Relaxed structures from a DFT study of MeOH adsorbed on bare W(110)

They can include metastable forms and reference structures, such as a clean host or a free molecule. Learned potentials proposed many of the starting structures, and made any amorphous part.

A slab (CH4OW64), relaxed in r2SCAN+rVV10 with the first 32 atoms held:
70
Lattice="10.9511 0 0 -3.6504 10.3248 0 0 0 24" pbc="T T F"
W 0.913 1.291 5
W 3.65 1.291 5
W 6.388 1.291 5
W 9.126 1.291 5
W 0 3.872 5
W 2.738 3.872 5
W 5.476 3.872 5
W 8.213 3.872 5
W -0.913 6.453 5
W 1.825 6.453 5
W 4.563 6.453 5
W 7.301 6.453 5
W -1.825 9.034 5
W 0.913 9.034 5
W 3.65 9.034 5
W 6.388 9.034 5
W 0 0 7.235
W 2.738 0 7.235
W 5.476 0 7.235
W 8.213 0 7.235
W -0.913 2.581 7.235
W 1.825 2.581 7.235
W 4.563 2.581 7.235
W 7.301 2.581 7.235
W -1.825 5.162 7.235
W 0.913 5.162 7.235
W 3.65 5.162 7.235
W 6.388 5.162 7.235
W -2.738 7.744 7.235
W 0 7.744 7.235
W 2.738 7.744 7.235
W 5.476 7.744 7.235
W 0.913 1.291 9.478
W 3.651 1.288 9.474
W 6.389 1.291 9.475
W 9.125 1.291 9.48
W -0.002 3.872 9.476
W 2.737 3.872 9.476
W 5.463 3.88 9.483
W 8.213 3.871 9.475
W 1.837 6.445 9.484
W -0.912 6.454 9.475
W 4.562 6.452 9.48
W 7.303 6.454 9.476
W -1.824 9.034 9.48
W 0.913 9.033 9.475
W 3.65 9.035 9.478
W 6.389 9.035 9.477
W 5.476 0.001 11.641
W 8.214 0.005 11.645
W 1.815 2.568 11.631
W 4.558 2.567 11.621
W 7.296 2.586 11.645
W 10.033 2.579 11.645
W -1.825 5.162 11.642
W 0.902 5.151 11.624
W 6.406 5.177 11.622
W -2.733 7.745 11.645
W 0.004 7.74 11.642
W 2.744 7.761 11.627
W 5.488 7.759 11.635
W -0.913 10.32 11.643
W 7.3 10.323 11.649
W 3.646 5.159 11.752
O 3.713 5.257 13.968
H 4.454 5.85 14.166
H 4.525 3.486 14.728
H 2.746 3.625 14.712
C 3.677 4.153 14.902
H 3.692 4.552 15.916

A slab (CH4OW64), relaxed in r2SCAN+rVV10 with the first 32 atoms held:
70
Lattice="10.9511 0 0 -3.6504 10.3248 0 0 0 24" pbc="T T F"
W 0.913 1.291 5
W 3.65 1.291 5
W 6.388 1.291 5
W 9.126 1.291 5
W 0 3.872 5
W 2.738 3.872 5
W 5.476 3.872 5
W 8.213 3.872 5
W -0.913 6.453 5
W 1.825 6.453 5
W 4.563 6.453 5
W 7.301 6.453 5
W -1.825 9.034 5
W 0.913 9.034 5
W 3.65 9.034 5
W 6.388 9.034 5
W 0 0 7.235
W 2.738 0 7.235
W 5.476 0 7.235
W 8.213 0 7.235
W -0.913 2.581 7.235
W 1.825 2.581 7.235
W 4.563 2.581 7.235
W 7.301 2.581 7.235
W -1.825 5.162 7.235
W 0.913 5.162 7.235
W 3.65 5.162 7.235
W 6.388 5.162 7.235
W -2.738 7.744 7.235
W 0 7.744 7.235
W 2.738 7.744 7.235
W 5.476 7.744 7.235
W 0.912 1.29 9.477
W 3.65 1.29 9.478
W 6.388 1.292 9.475
W 9.125 1.29 9.48
W -0.002 3.87 9.476
W 2.739 3.873 9.48
W 5.463 3.88 9.484
W 8.213 3.871 9.475
W 1.838 6.445 9.483
W -0.912 6.454 9.475
W 4.564 6.453 9.476
W 7.302 6.453 9.476
W -1.825 9.034 9.48
W 0.912 9.033 9.475
W 3.65 9.037 9.475
W 6.388 9.034 9.478
W 0.001 0.001 11.649
W 5.475 -0.001 11.641
W 8.214 0.005 11.643
W 1.812 2.566 11.635
W 4.557 2.563 11.627
W 7.296 2.585 11.642
W 10.034 2.58 11.646
W 0.894 5.148 11.622
W -1.825 5.162 11.642
W 6.399 5.173 11.625
W -2.732 7.745 11.644
W 0.005 7.739 11.645
W 2.742 7.758 11.621
W 5.485 7.757 11.631
W -0.913 10.32 11.645
W 3.655 5.165 11.753
O 3.583 5.067 13.968
H 2.844 4.471 14.16
H 4.534 6.707 14.714
H 2.754 6.832 14.722
C 3.606 6.172 14.9
H 3.59 5.775 15.915

A slab (CH4OW64), relaxed in rev-vdW-DF2 with the first 32 atoms held:
70
Lattice="10.9873 0 0 -3.6624 10.3589 0 0 0 24.0792" pbc="T T F"
W 0.916 1.295 5.016
W 3.662 1.295 5.016
W 6.409 1.295 5.016
W 9.156 1.295 5.016
W 0 3.885 5.016
W 2.747 3.885 5.016
W 5.494 3.885 5.016
W 8.24 3.885 5.016
W -0.916 6.474 5.016
W 1.831 6.474 5.016
W 4.578 6.474 5.016
W 7.325 6.474 5.016
W -1.831 9.064 5.016
W 0.916 9.064 5.016
W 3.662 9.064 5.016
W 6.409 9.064 5.016
W 0 0 7.259
W 2.747 0 7.259
W 5.494 0 7.259
W 8.24 0 7.259
W -0.916 2.59 7.259
W 1.831 2.59 7.259
W 4.578 2.59 7.259
W 7.325 2.59 7.259
W -1.831 5.179 7.259
W 0.916 5.179 7.259
W 3.662 5.179 7.259
W 6.409 5.179 7.259
W -2.747 7.77 7.259
W 0 7.77 7.259
W 2.747 7.77 7.259
W 5.494 7.77 7.259
W 0.916 1.294 9.507
W 3.662 1.294 9.502
W 6.41 1.298 9.501
W 9.155 1.294 9.505
W 0 3.884 9.504
W 2.746 3.883 9.505
W 5.493 3.886 9.502
W 8.24 3.884 9.506
W -0.918 6.472 9.503
W 1.833 6.476 9.508
W 4.566 6.483 9.51
W 7.324 6.473 9.501
W -1.83 9.065 9.502
W 0.928 9.055 9.509
W 3.663 9.064 9.503
W 6.411 9.065 9.504
W 0.005 0.001 11.677
W 5.499 0.015 11.653
W 8.251 0.014 11.666
W -0.915 2.591 11.68
W 1.83 2.584 11.678
W 4.577 2.589 11.673
W 7.325 2.594 11.675
W 0.902 5.164 11.67
W 3.656 5.16 11.66
W 6.405 5.183 11.673
W 9.152 5.178 11.678
W -2.747 7.769 11.673
W -0.019 7.754 11.656
W 5.504 7.781 11.658
W -0.911 10.354 11.676
W 2.752 7.772 11.773
O 2.663 7.643 14.007
H 1.879 7.076 14.168
H 3.67 9.251 14.781
H 1.882 9.438 14.781
C 2.717 8.74 14.957
H 2.681 8.329 15.974

A slab (CH4OW64), relaxed in vdW-DF2 with the first 32 atoms held:
70
Lattice="11.2424 0 0 -3.7475 10.5994 0 0 0 24.6384" pbc="T T F"
W 0.937 1.325 5.133
W 3.747 1.325 5.133
W 6.558 1.325 5.133
W 9.369 1.325 5.133
W 0 3.975 5.133
W 2.811 3.975 5.133
W 5.622 3.975 5.133
W 8.431 3.975 5.133
W -0.937 6.625 5.133
W 1.873 6.625 5.133
W 4.684 6.625 5.133
W 7.495 6.625 5.133
W -1.874 9.274 5.133
W 0.937 9.274 5.133
W 3.747 9.274 5.133
W 6.558 9.274 5.133
W 0 0 7.427
W 2.811 0 7.427
W 5.622 0 7.427
W 8.431 0 7.427
W -0.937 2.65 7.427
W 1.873 2.65 7.427
W 4.684 2.65 7.427
W 7.495 2.65 7.427
W -1.874 5.299 7.427
W 0.937 5.299 7.427
W 3.747 5.299 7.427
W 6.558 5.299 7.427
W -2.811 7.95 7.427
W 0 7.95 7.427
W 2.811 7.95 7.427
W 5.622 7.95 7.427
W 0.937 1.324 9.731
W 3.746 1.324 9.726
W 6.558 1.328 9.726
W 9.368 1.324 9.729
W 0 3.975 9.729
W 2.81 3.974 9.729
W 5.621 3.976 9.726
W 8.431 3.974 9.731
W -0.939 6.623 9.727
W 1.876 6.628 9.734
W 4.671 6.634 9.735
W 7.494 6.623 9.725
W -1.873 9.275 9.726
W 0.95 9.265 9.734
W 3.747 9.273 9.73
W 6.56 9.275 9.728
W 5.627 0.016 11.929
W 8.443 0.016 11.942
W 4.684 2.648 11.948
W 0.922 5.282 11.945
W 3.742 5.276 11.934
W 6.553 5.304 11.948
W -2.81 7.949 11.948
W -0.02 7.934 11.933
W 5.634 7.963 11.932
W 0.005 0.002 11.953
W 1.872 2.644 11.953
W -0.936 2.651 11.958
W 7.495 2.655 11.95
W 9.364 5.298 11.953
W 2.814 7.953 12.05
W -0.931 10.594 11.951
O 2.764 7.79 14.384
H 1.986 7.241 14.594
H 3.859 9.345 15.178
H 2.092 9.588 15.277
C 2.905 8.869 15.386
H 2.906 8.42 16.378

A slab (CH4OW64), relaxed in RPBE with the first 32 atoms held:
70
Lattice="11.0749 0 0 -3.6916 10.4415 0 0 0 24.2712" pbc="T T F"
W 0.923 1.306 5.057
W 3.691 1.306 5.057
W 6.46 1.306 5.057
W 9.229 1.306 5.057
W 0 3.916 5.057
W 2.769 3.916 5.057
W 5.538 3.916 5.057
W 8.306 3.916 5.057
W -0.923 6.526 5.057
W 1.846 6.526 5.057
W 4.615 6.526 5.057
W 7.383 6.526 5.057
W -1.846 9.136 5.057
W 0.923 9.136 5.057
W 3.691 9.136 5.057
W 6.46 9.136 5.057
W 0 0 7.317
W 2.769 0 7.317
W 5.538 0 7.317
W 8.306 0 7.317
W -0.923 2.61 7.317
W 1.846 2.61 7.317
W 4.615 2.61 7.317
W 7.384 2.61 7.317
W -1.846 5.22 7.317
W 0.923 5.22 7.317
W 3.691 5.22 7.317
W 6.46 5.22 7.317
W -2.769 7.831 7.317
W 0 7.831 7.317
W 2.769 7.831 7.317
W 5.538 7.831 7.317
W 0.923 1.304 9.586
W 3.691 1.304 9.581
W 6.461 1.308 9.58
W 9.229 1.305 9.583
W 0 3.915 9.582
W 2.768 3.914 9.584
W 5.537 3.917 9.58
W 8.306 3.915 9.585
W -0.925 6.524 9.582
W 1.848 6.529 9.589
W 4.602 6.535 9.591
W 7.382 6.525 9.58
W -1.845 9.137 9.581
W 0.936 9.128 9.59
W 3.692 9.136 9.585
W 6.462 9.137 9.583
W 5.543 0.013 11.748
W 5.549 7.843 11.75
W 0.005 0.002 11.768
W 8.316 0.014 11.758
W -0.922 2.612 11.772
W 1.844 2.605 11.77
W 4.614 2.609 11.765
W 7.383 2.615 11.766
W 0.909 5.204 11.761
W 3.685 5.2 11.752
W 6.456 5.224 11.765
W 9.225 5.22 11.769
W -2.769 7.831 11.765
W -0.018 7.816 11.75
W -0.918 10.437 11.768
W 2.771 7.835 11.876
O 2.709 7.641 14.193
H 1.939 7.053 14.312
H 1.817 9.335 15.093
H 3.611 9.273 15.062
C 2.698 8.688 15.212
H 2.707 8.217 16.204
